Relaxed structures: Fm-3m Au(111) on P-3m1 Nd2O2Se(0001)

13 cells of Au(111) on 7 of Nd2O2Se(0001), with [4-1-3] along [5-4-10]; the film is strained by +0.7% and +0.7% in the plane and −1.0% along its normal. The learned potential PET-MAD placed the film on the substrate, for up to three pairs of terminations. DFT then relaxed up to 6 Å on each side of the interface, with the rest of the substrate held and the rest of the film rigid, and the same atoms of each slab alone.

The interface (Au65Nd42O42Se21), relaxed in r2SCAN+rVV10:
170
Lattice="-1.9953 10.3678 0 -7.9811 -6.9119 0 0 0 44.8" pbc="T T F"
O -7.982 -4.609 6.539
O -5.987 -1.153 6.539
O -1.997 -1.153 6.539
O -7.982 2.302 6.539
O -3.992 2.302 6.539
O -5.987 5.758 6.539
O -1.997 5.758 6.539
Nd -7.984 -2.304 7.117
Nd -3.993 -2.304 7.117
Nd -5.988 1.152 7.117
Nd -1.998 1.152 7.117
Nd -7.984 4.608 7.117
Nd -3.993 4.608 7.117
Nd -1.998 8.064 7.117
Se -5.987 -3.452 9.22
Se -7.982 0.004 9.22
Se -3.991 0.004 9.22
Se -0.001 0.004 9.22
Se -5.987 3.46 9.22
Se -1.996 3.459 9.22
Se -3.991 6.915 9.22
Nd -7.981 -4.608 11.326
Nd -5.986 -1.152 11.326
Nd -1.995 -1.152 11.326
Nd -7.981 2.304 11.326
Nd -3.991 2.304 11.326
Nd -5.986 5.76 11.326
Nd -1.995 5.76 11.326
O -7.981 -2.304 11.931
O -3.991 -2.304 11.931
O -5.986 1.152 11.931
O -1.995 1.152 11.931
O -7.981 4.608 11.931
O -3.991 4.608 11.931
O -1.995 8.064 11.931
O -7.981 -4.608 13.695
O -5.986 -1.152 13.695
O -1.995 -1.152 13.695
O -7.981 2.304 13.695
O -3.991 2.304 13.695
O -5.986 5.76 13.695
O -1.995 5.76 13.695
Nd -7.981 -2.304 14.3
Nd -3.991 -2.304 14.3
Nd -5.986 1.152 14.3
Nd -1.995 1.152 14.3
Nd -7.981 4.608 14.3
Nd -3.991 4.608 14.3
Nd -1.995 8.064 14.3
Se -5.986 -3.456 16.325
Se -7.981 0 16.325
Se -3.991 0 16.325
Se 0 0 16.325
Se -5.986 3.456 16.325
Se -1.995 3.456 16.325
Se -3.991 6.912 16.325
Nd -7.981 -4.608 18.349
Nd -5.986 -1.152 18.349
Nd -1.995 -1.152 18.349
Nd -7.981 2.304 18.349
Nd -3.991 2.304 18.349
Nd -5.986 5.76 18.349
Nd -1.995 5.76 18.349
O -7.981 -2.304 18.954
O -3.991 -2.304 18.954
O -5.986 1.152 18.954
O -1.995 1.152 18.954
O -7.981 4.608 18.954
O -3.991 4.608 18.954
O -1.995 8.064 18.954
O -7.981 -4.608 20.718
O -5.986 -1.152 20.718
O -1.995 -1.152 20.718
O -7.981 2.304 20.718
O -3.991 2.304 20.718
O -5.986 5.76 20.718
O -1.995 5.76 20.718
Nd -7.981 -2.304 21.325
Nd -3.99 -2.304 21.322
Nd -5.987 1.152 21.322
Nd -1.995 1.151 21.322
Nd -7.98 4.608 21.323
Nd -3.99 4.606 21.323
Nd -1.996 8.064 21.321
Se -5.973 -3.453 23.348
Se -7.989 0.009 23.346
Se -3.993 0.006 23.342
Se -1.998 3.439 23.35
Se -9.969 3.455 23.34
Se -3.994 6.905 23.337
Se -5.984 3.452 23.352
Nd -1.993 -1.156 25.323
Nd -7.963 -4.601 25.386
Nd -6.004 -1.142 25.378
Nd -7.972 2.307 25.39
Nd -3.999 2.306 25.397
Nd -5.989 5.747 25.388
Nd -1.998 5.737 25.374
O -7.981 -2.299 25.823
O -3.966 -2.28 25.906
O -1.978 1.114 25.909
O -5.974 1.153 25.87
O -7.983 4.589 25.861
O -4.003 4.619 25.858
O -2.023 8.063 25.904
Au -3.549 -1.951 28.221
Au -1.822 0.519 28.222
Au -2.537 8.137 28.221
Au -4.266 5.77 28.339
Au -5.207 -4.321 28.429
Au -4.727 0.757 28.359
Au -7.626 0.995 28.435
Au -3.031 3.146 28.436
Au -5.948 3.405 28.408
Au -8.871 3.656 28.363
Au -8.096 -4.039 28.497
Au -6.43 -1.648 28.485
Au -1.346 5.493 28.479
Au -1.945 -1.198 30.525
Au -4.806 -0.938 30.727
Au -0.279 1.149 30.736
Au -3.163 1.432 30.732
Au -9.02 2.004 30.724
Au -2.728 6.557 30.727
Au -5.6 6.786 30.712
Au -6.52 -3.342 30.794
Au -7.762 -0.647 30.795
Au -6.062 1.731 30.768
Au -1.487 3.847 30.803
Au -4.395 4.13 30.771
Au -7.311 4.37 30.765
Au -6.662 -4.991 33.071
Au -4.973 -2.599 33.071
Au -7.89 -2.333 33.071
Au -3.285 -0.206 33.071
Au -6.201 0.06 33.071
Au -9.117 0.326 33.071
Au -1.597 2.187 33.071
Au -4.513 2.452 33.071
Au -7.429 2.718 33.071
Au -2.825 4.845 33.071
Au -5.741 5.111 33.071
Au -4.053 7.503 33.071
Au -2.364 9.896 33.071
Au -5.124 -4.284 35.416
Au -8.04 -4.018 35.416
Au -3.436 -1.891 35.416
Au -6.352 -1.625 35.416
Au -1.748 0.501 35.416
Au -4.664 0.767 35.416
Au -7.58 1.033 35.416
Au -2.975 3.16 35.416
Au -5.891 3.426 35.416
Au -8.808 3.691 35.416
Au -1.287 5.552 35.416
Au -4.203 5.818 35.416
Au -2.515 8.211 35.416
Au -8.195 -5.7 37.814
Au -6.507 -3.307 37.814
Au -1.902 -1.18 37.814
Au -4.818 -0.915 37.814
Au -7.734 -0.649 37.814
Au -3.13 1.478 37.814
Au -6.046 1.744 37.814
Au -8.962 2.01 37.814
Au -1.442 3.87 37.814
Au -4.358 4.136 37.814
Au -7.274 4.402 37.814
Au -2.67 6.529 37.814
Au -5.586 6.795 37.814

The strained slab of Fm-3m Au(111) alone (Au65), relaxed in r2SCAN+rVV10:
65
Lattice="-1.9953 10.3678 0 -7.9811 -6.9119 0 0 0 23.04" pbc="T T F"
Au -5.191 -4.324 6.832
Au -8.108 -4.057 6.832
Au -3.503 -1.931 6.831
Au -6.418 -1.666 6.832
Au -1.815 0.462 6.832
Au -4.73 0.727 6.831
Au -7.646 0.993 6.833
Au -3.043 3.121 6.831
Au -5.958 3.385 6.832
Au -8.875 3.652 6.833
Au -1.354 5.512 6.832
Au -4.271 5.779 6.831
Au -2.582 8.171 6.832
Au -6.565 -3.351 9.2
Au -1.96 -1.223 9.2
Au -4.876 -0.957 9.201
Au -7.792 -0.692 9.2
Au -0.272 1.169 9.2
Au -3.188 1.436 9.2
Au -6.103 1.701 9.2
Au -9.02 1.967 9.2
Au -1.5 3.828 9.2
Au -4.415 4.095 9.2
Au -7.331 4.359 9.2
Au -2.727 6.486 9.2
Au -5.643 6.753 9.2
Au -6.7 -5.027 11.525
Au -5.012 -2.634 11.525
Au -7.928 -2.368 11.525
Au -3.323 -0.241 11.525
Au -6.239 0.024 11.525
Au -9.156 0.29 11.525
Au -1.635 2.151 11.525
Au -4.551 2.417 11.525
Au -7.467 2.683 11.525
Au -2.863 4.809 11.525
Au -5.779 5.075 11.525
Au -4.091 7.468 11.525
Au -2.403 9.86 11.525
Au -5.162 -4.319 13.87
Au -8.078 -4.054 13.87
Au -3.474 -1.927 13.87
Au -6.39 -1.661 13.87
Au -1.786 0.466 13.87
Au -4.702 0.732 13.87
Au -7.618 0.997 13.87
Au -3.014 3.124 13.87
Au -5.93 3.39 13.87
Au -8.846 3.656 13.87
Au -1.325 5.517 13.87
Au -4.241 5.782 13.87
Au -2.553 8.175 13.87
Au -6.545 -3.343 16.268
Au -1.94 -1.216 16.268
Au -4.856 -0.95 16.268
Au -7.773 -0.684 16.268
Au -0.252 1.177 16.268
Au -3.168 1.442 16.268
Au -6.084 1.708 16.268
Au -9.001 1.974 16.268
Au -1.48 3.835 16.268
Au -4.396 4.101 16.268
Au -7.312 4.367 16.268
Au -2.708 6.493 16.268
Au -5.624 6.759 16.268
